Relaxed surfaces of LiPdCu (P4mm)

Miller indices refer to the conventional cell with roughly a = 2.9 Å, c = 8.9 Å. A slab's termination, or an adsorbate's site, needn't be the most stable one. Unless it was free, the lattice is the bulk crystal's, which may come from another functional.

A (001) slab (2 Cu, 2 Li and 2 Pd atoms), relaxed in RPBE with the first 3 atoms held:
6
Lattice="3.056 0 0 0 3.056 0 0 0 21.5688" pbc="T T F"
Li 0 0 5.854
Pd 1.528 1.528 7.308
Li 0 0 8.835
Pd 1.528 1.528 10.373
Cu 0 0 11.914
Cu 1.528 1.528 13.149

A (001) slab with OH added as an adsorbate (8 Cu, 1 H, 8 Li, 1 O and 8 Pd atoms), relaxed in RPBE with the first 12 atoms held:
26
Lattice="6.1119 0 0 0 6.1119 0 0 0 21.5688" pbc="T T F"
Cu 1.528 1.528 5.939
Cu 4.584 1.528 5.939
Cu 1.528 4.584 5.939
Cu 4.584 4.584 5.939
Cu 0 0 7.173
Cu 3.056 0 7.173
Cu 0 3.056 7.173
Cu 3.056 3.056 7.173
Pd 1.528 1.528 8.714
Pd 4.584 1.528 8.714
Pd 1.528 4.584 8.714
Pd 4.584 4.584 8.714
Li 3.122 3.122 10.312
Li 6.046 3.122 10.312
Li 3.122 6.046 10.312
Li 6.047 6.046 10.312
Pd 1.528 1.528 11.521
Pd 4.584 1.528 11.857
Pd 1.528 4.584 11.857
Pd 4.584 4.584 12.096
Li 0.204 0.203 13.467
Li 2.853 0.203 13.466
Li 0.204 2.852 13.467
Li 2.852 2.852 13.467
O 1.529 1.527 14.397
H 1.529 1.526 15.372

A (001) slab with OH added as an adsorbate (8 Cu, 1 H, 8 Li, 1 O and 8 Pd atoms), relaxed in RPBE with the first 12 atoms held:
26
Lattice="6.1119 0 0 0 6.1119 0 0 0 21.5688" pbc="T T F"
Cu 1.528 1.528 5.939
Cu 4.584 1.528 5.939
Cu 1.528 4.584 5.939
Cu 4.584 4.584 5.939
Cu 0 0 7.173
Cu 3.056 0 7.173
Cu 0 3.056 7.173
Cu 3.056 3.056 7.173
Pd 1.528 1.528 8.714
Pd 4.584 1.528 8.714
Pd 1.528 4.584 8.714
Pd 4.584 4.584 8.714
Li 0 0.02 10.264
Li 3.056 0.044 10.296
Li 0 3.036 10.264
Li 3.056 3.012 10.296
Pd 1.523 4.584 11.722
Pd 4.589 4.584 11.722
Pd 1.45 1.528 11.882
Pd 4.662 1.528 11.882
Li 3.056 3.075 13.241
Li 3.056 6.093 13.241
Li 0 3.237 13.643
Li 0 5.931 13.643
O 0 4.584 14.872
H 0 4.584 15.837

A (001) slab (8 Cu, 8 Li and 8 Pd atoms), relaxed in RPBE with the first 12 atoms held:
24
Lattice="6.1119 0 0 0 6.1119 0 0 0 21.5688" pbc="T T F"
Cu 1.528 1.528 5.939
Cu 4.584 1.528 5.939
Cu 1.528 4.584 5.939
Cu 4.584 4.584 5.939
Cu 0 0 7.173
Cu 3.056 0 7.173
Cu 0 3.056 7.173
Cu 3.056 3.056 7.173
Pd 1.528 1.528 8.714
Pd 4.584 1.528 8.714
Pd 1.528 4.584 8.714
Pd 4.584 4.584 8.714
Li 0.001 0.001 10.253
Li 3.055 0.001 10.253
Li 0.001 3.055 10.253
Li 3.055 3.055 10.254
Pd 1.528 1.528 11.784
Pd 4.584 1.528 11.78
Pd 1.528 4.584 11.78
Pd 4.584 4.584 11.777
Li 0 3.056 13.229
Li 3.057 3.057 13.229
Li -0.001 6.111 13.228
Li 3.057 6.111 13.228
